Relaxed structures from a DFT study of cyclo[CH2CH2CH2CH2CHCH] adsorbed on W(110)

They can include metastable forms and reference structures, such as a clean host or a free molecule. Learned potentials proposed many of the starting structures, and made any amorphous part.

A slab (C6H10W64), relaxed in rev-vdW-DF2 with the first 32 atoms held:
80
Lattice="10.9878 0 0 -3.6626 10.3594 0 0 0 25" pbc="T T F"
W 0 0 6
W 2.747 0 6
W 5.494 0 6
W 8.241 0 6
W -0.916 2.59 6
W 1.831 2.59 6
W 4.578 2.59 6
W 7.325 2.59 6
W -1.831 5.18 6
W 0.916 5.18 6
W 3.663 5.18 6
W 6.41 5.18 6
W -2.747 7.769 6
W 0 7.769 6
W 2.747 7.769 6
W 5.494 7.769 6
W 0.916 1.295 8.243
W 3.663 1.295 8.243
W 6.41 1.295 8.243
W 9.156 1.295 8.243
W 0 3.885 8.243
W 2.747 3.885 8.243
W 5.494 3.885 8.243
W 8.241 3.885 8.243
W -0.916 6.475 8.243
W 1.831 6.475 8.243
W 4.578 6.475 8.243
W 7.325 6.475 8.243
W -1.831 9.064 8.243
W 0.916 9.064 8.243
W 3.663 9.064 8.243
W 6.41 9.064 8.243
W 0.005 0.001 10.488
W 5.498 0.003 10.498
W 8.255 0.007 10.473
W -0.917 2.591 10.494
W 1.832 2.587 10.489
W 4.572 2.593 10.482
W 7.319 2.593 10.497
W 0.915 5.166 10.477
W 3.653 5.183 10.489
W 6.405 5.182 10.489
W 9.15 5.182 10.495
W -0.001 7.763 10.493
W 2.734 7.775 10.494
W 5.49 7.775 10.485
W 8.236 7.774 10.479
W -0.901 10.349 10.5
W 6.398 1.338 12.641
W 9.163 1.296 12.65
W -0.959 6.468 12.627
W 0.915 1.297 12.659
W 3.658 1.308 12.654
W 0.003 3.881 12.655
W 2.746 3.894 12.659
W 5.487 3.896 12.661
W 8.241 3.884 12.665
W 1.835 6.484 12.69
W 4.578 6.474 12.654
W 7.31 6.474 12.659
W -1.843 9.06 12.652
W 3.674 9.053 12.665
W 6.405 9.061 12.656
W 0.934 9.054 12.773
H 3.413 8.688 14.6
C 2.31 9.06 14.609
H 2.123 6.919 14.678
C 1.447 7.854 14.65
H 6.008 0.788 15.258
H -0.633 7.992 15.29
C 0.353 7.73 15.719
C 2.201 10.135 15.691
H 3.715 0.056 15.814
H 0.277 6.672 16.022
H 3.038 9.991 16.401
C 0.883 10.073 16.462
C 0.608 8.641 16.924
H 4.592 0.405 17.317
H 1.474 8.27 17.503
H -0.264 8.608 17.594

A slab (C6H10W64), relaxed in rev-vdW-DF2 with the first 32 atoms held:
80
Lattice="10.9878 0 0 -3.6626 10.3594 0 0 0 25" pbc="T T F"
W 0 0 6
W 2.747 0 6
W 5.494 0 6
W 8.241 0 6
W -0.916 2.59 6
W 1.831 2.59 6
W 4.578 2.59 6
W 7.325 2.59 6
W -1.831 5.18 6
W 0.916 5.18 6
W 3.663 5.18 6
W 6.41 5.18 6
W -2.747 7.769 6
W 0 7.769 6
W 2.747 7.769 6
W 5.494 7.769 6
W 0.916 1.295 8.243
W 3.663 1.295 8.243
W 6.41 1.295 8.243
W 9.156 1.295 8.243
W 0 3.885 8.243
W 2.747 3.885 8.243
W 5.494 3.885 8.243
W 8.241 3.885 8.243
W -0.916 6.475 8.243
W 1.831 6.475 8.243
W 4.578 6.475 8.243
W 7.325 6.475 8.243
W -1.831 9.064 8.243
W 0.916 9.064 8.243
W 3.663 9.064 8.243
W 6.41 9.064 8.243
W -0.003 0.008 10.487
W 2.746 0 10.496
W 8.239 0.003 10.482
W 1.826 2.592 10.489
W 4.557 2.572 10.462
W 7.32 2.601 10.49
W 10.062 2.6 10.493
W 0.918 5.18 10.49
W 3.666 5.181 10.502
W 6.413 5.183 10.49
W 9.15 5.186 10.497
W -2.73 7.782 10.466
W 0.004 7.765 10.49
W 2.755 7.761 10.5
W 5.501 7.767 10.5
W 1.833 10.356 10.488
W 3.651 1.293 12.646
W 6.411 1.272 12.643
W 9.138 1.308 12.646
W 5.471 3.847 12.636
W 0.004 3.894 12.648
W -1.841 9.052 12.644
W 6.408 9.102 12.636
W 0.91 1.303 12.659
W 2.748 3.893 12.662
W 8.226 3.907 12.735
W -0.919 6.482 12.653
W 1.839 6.476 12.671
W 4.559 6.533 12.739
W 7.291 6.48 12.707
W 0.913 9.062 12.662
W 3.674 9.073 12.669
C 6.745 4.761 14.402
H 5.803 4.064 14.556
C 6.219 6.177 14.591
H 5.075 6.087 14.709
H 8.705 3.708 14.783
C 7.818 4.196 15.335
H 7.474 7.731 15.481
H -1.859 5.877 15.724
C 6.709 7.003 15.801
H 7.397 3.343 15.893
H 5.862 7.591 16.189
C 8.419 5.237 16.281
C 7.318 6.111 16.884
H 8.997 4.716 17.059
H 6.541 5.473 17.343
H 7.733 6.741 17.687

A slab (C6H10W64), relaxed in rev-vdW-DF2 with the first 32 atoms held:
80
Lattice="10.9878 0 0 -3.6626 10.3594 0 0 0 25" pbc="T T F"
W 0 0 6
W 2.747 0 6
W 5.494 0 6
W 8.241 0 6
W -0.916 2.59 6
W 1.831 2.59 6
W 4.578 2.59 6
W 7.325 2.59 6
W -1.831 5.18 6
W 0.916 5.18 6
W 3.663 5.18 6
W 6.41 5.18 6
W -2.747 7.769 6
W 0 7.769 6
W 2.747 7.769 6
W 5.494 7.769 6
W 0.916 1.295 8.243
W 3.663 1.295 8.243
W 6.41 1.295 8.243
W 9.156 1.295 8.243
W 0 3.885 8.243
W 2.747 3.885 8.243
W 5.494 3.885 8.243
W 8.241 3.885 8.243
W -0.916 6.475 8.243
W 1.831 6.475 8.243
W 4.578 6.475 8.243
W 7.325 6.475 8.243
W -1.831 9.064 8.243
W 0.916 9.064 8.243
W 3.663 9.064 8.243
W 6.41 9.064 8.243
W 5.512 0.014 10.464
W -0.914 2.585 10.488
W 1.831 2.593 10.483
W 4.575 2.597 10.488
W 7.325 2.591 10.495
W 0.908 5.191 10.489
W 3.65 5.19 10.494
W 6.403 5.183 10.49
W 9.135 5.162 10.462
W -2.744 7.77 10.501
W 0.002 7.77 10.488
W 2.741 7.775 10.498
W 5.496 7.77 10.49
W -3.653 10.35 10.501
W -0.908 10.357 10.5
W 4.582 10.354 10.491
W 3.663 1.328 12.64
W 6.402 1.287 12.643
W 0.001 3.856 12.641
W 2.727 3.893 12.647
W 8.228 3.882 12.647
W -0.942 6.433 12.637
W 4.579 6.484 12.649
W 0.929 1.301 12.67
W 9.156 1.295 12.663
W 5.488 3.895 12.661
W 1.81 6.502 12.745
W 7.323 6.48 12.662
W -1.845 9.12 12.737
W 0.89 9.079 12.695
W 3.663 9.074 12.653
W 6.419 9.066 12.67
C 0.281 7.287 14.428
H -0.668 6.614 14.602
C -0.157 8.732 14.588
H 2.37 6.486 14.721
H -1.315 8.728 14.676
C 1.383 6.695 15.303
H 2.451 9.352 15.408
H 3.933 0.216 15.648
H 1.085 5.693 15.644
C 0.33 9.489 15.832
C 1.748 9.073 16.217
C 1.82 7.573 16.49
H -0.343 9.272 16.685
H 2.835 7.28 16.802
H 2.067 9.626 17.115
H 1.146 7.336 17.333

A slab (C6H10W64), relaxed in rev-vdW-DF2 with the first 32 atoms held:
80
Lattice="10.9878 0 0 -3.6626 10.3594 0 0 0 25" pbc="T T F"
W 0 0 6
W 2.747 0 6
W 5.494 0 6
W 8.241 0 6
W -0.916 2.59 6
W 1.831 2.59 6
W 4.578 2.59 6
W 7.325 2.59 6
W -1.831 5.18 6
W 0.916 5.18 6
W 3.663 5.18 6
W 6.41 5.18 6
W -2.747 7.769 6
W 0 7.769 6
W 2.747 7.769 6
W 5.494 7.769 6
W 0.916 1.295 8.243
W 3.663 1.295 8.243
W 6.41 1.295 8.243
W 9.156 1.295 8.243
W 0 3.885 8.243
W 2.747 3.885 8.243
W 5.494 3.885 8.243
W 8.241 3.885 8.243
W -0.916 6.475 8.243
W 1.831 6.475 8.243
W 4.578 6.475 8.243
W 7.325 6.475 8.243
W -1.831 9.064 8.243
W 0.916 9.064 8.243
W 3.663 9.064 8.243
W 6.41 9.064 8.243
W 2.747 0.014 10.478
W -0.91 2.587 10.482
W 1.83 2.595 10.489
W 4.579 2.589 10.493
W 7.329 2.585 10.495
W 0.901 5.19 10.5
W 3.657 5.18 10.489
W 6.396 5.175 10.477
W 9.149 5.173 10.489
W -2.735 7.761 10.496
W 0.004 7.778 10.489
W 2.752 7.765 10.482
W 5.499 7.762 10.489
W -3.654 10.357 10.489
W 1.838 10.358 10.495
W 4.582 10.356 10.49
W 8.246 3.84 12.628
W 0.96 9.075 12.628
W 0.915 1.288 12.661
W 3.661 1.301 12.654
W 6.409 1.295 12.666
W 9.161 1.282 12.662
W 0.003 3.872 12.659
W 2.748 3.884 12.657
W 5.488 3.884 12.654
W -0.932 6.486 12.75
W 1.844 6.476 12.659
W 4.585 6.477 12.661
W 7.32 6.485 12.68
W -1.842 9.066 12.681
W 3.676 9.065 12.662
W 6.412 9.063 12.656
C -2.242 6.507 14.629
C -1.388 7.709 14.631
H 7.631 6.816 14.655
H -2.047 8.661 14.657
H -0.148 4.537 15.21
H 1.156 6.377 15.205
H 8.469 4.553 15.539
H 0.365 8.613 15.546
C 8.992 5.503 15.749
C -0.36 7.805 15.752
C -0.509 5.23 16.004
C 0.387 6.489 16.003
H 8.534 5.912 16.672
H -0.898 8.099 16.676
H -0.402 4.674 16.948
H 0.952 6.571 16.944

A slab (C6H10W64), relaxed in rev-vdW-DF2 with the first 32 atoms held:
80
Lattice="10.9878 0 0 -3.6626 10.3594 0 0 0 25" pbc="T T F"
W 0 0 6
W 2.747 0 6
W 5.494 0 6
W 8.241 0 6
W -0.916 2.59 6
W 1.831 2.59 6
W 4.578 2.59 6
W 7.325 2.59 6
W -1.831 5.18 6
W 0.916 5.18 6
W 3.663 5.18 6
W 6.41 5.18 6
W -2.747 7.769 6
W 0 7.769 6
W 2.747 7.769 6
W 5.494 7.769 6
W 0.916 1.295 8.243
W 3.663 1.295 8.243
W 6.41 1.295 8.243
W 9.156 1.295 8.243
W 0 3.885 8.243
W 2.747 3.885 8.243
W 5.494 3.885 8.243
W 8.241 3.885 8.243
W -0.916 6.475 8.243
W 1.831 6.475 8.243
W 4.578 6.475 8.243
W 7.325 6.475 8.243
W -1.831 9.064 8.243
W 0.916 9.064 8.243
W 3.663 9.064 8.243
W 6.41 9.064 8.243
W 2.757 0 10.499
W 5.509 0.011 10.468
W -0.915 2.587 10.488
W 1.828 2.594 10.482
W 4.574 2.597 10.492
W 7.324 2.59 10.496
W 0.913 5.189 10.492
W 3.656 5.186 10.49
W 6.406 5.182 10.491
W 9.141 5.165 10.47
W -2.745 7.769 10.5
W -0.004 7.774 10.488
W 2.74 7.775 10.496
W 5.494 7.77 10.487
W -3.655 10.351 10.496
W 4.581 10.356 10.49
W 3.658 1.33 12.639
W 6.396 1.28 12.646
W 0.006 3.87 12.647
W 0.923 1.304 12.663
W 9.151 1.292 12.657
W 2.728 3.913 12.656
W 5.491 3.892 12.661
W 8.231 3.881 12.65
W -0.926 6.443 12.656
W 1.824 6.502 12.694
W 4.57 6.48 12.652
W 7.329 6.479 12.658
W -1.865 9.115 12.724
W 0.875 9.061 12.716
W 3.658 9.059 12.658
W 6.408 9.061 12.667
C 0.385 7.447 14.454
H -0.494 6.661 14.567
H -1.422 8.666 14.61
C -0.262 8.818 14.569
H 3.024 8.367 15.278
H 1.948 6.214 15.396
H 5.663 0.014 15.572
C 1.324 7.1 15.63
H 3.278 0.243 15.782
C 0.023 9.58 15.864
C 2.231 8.264 16.046
C 1.512 9.624 16.218
H 0.69 6.792 16.484
H -0.536 9.087 16.685
H 2.751 7.977 16.973
H 1.616 9.986 17.253
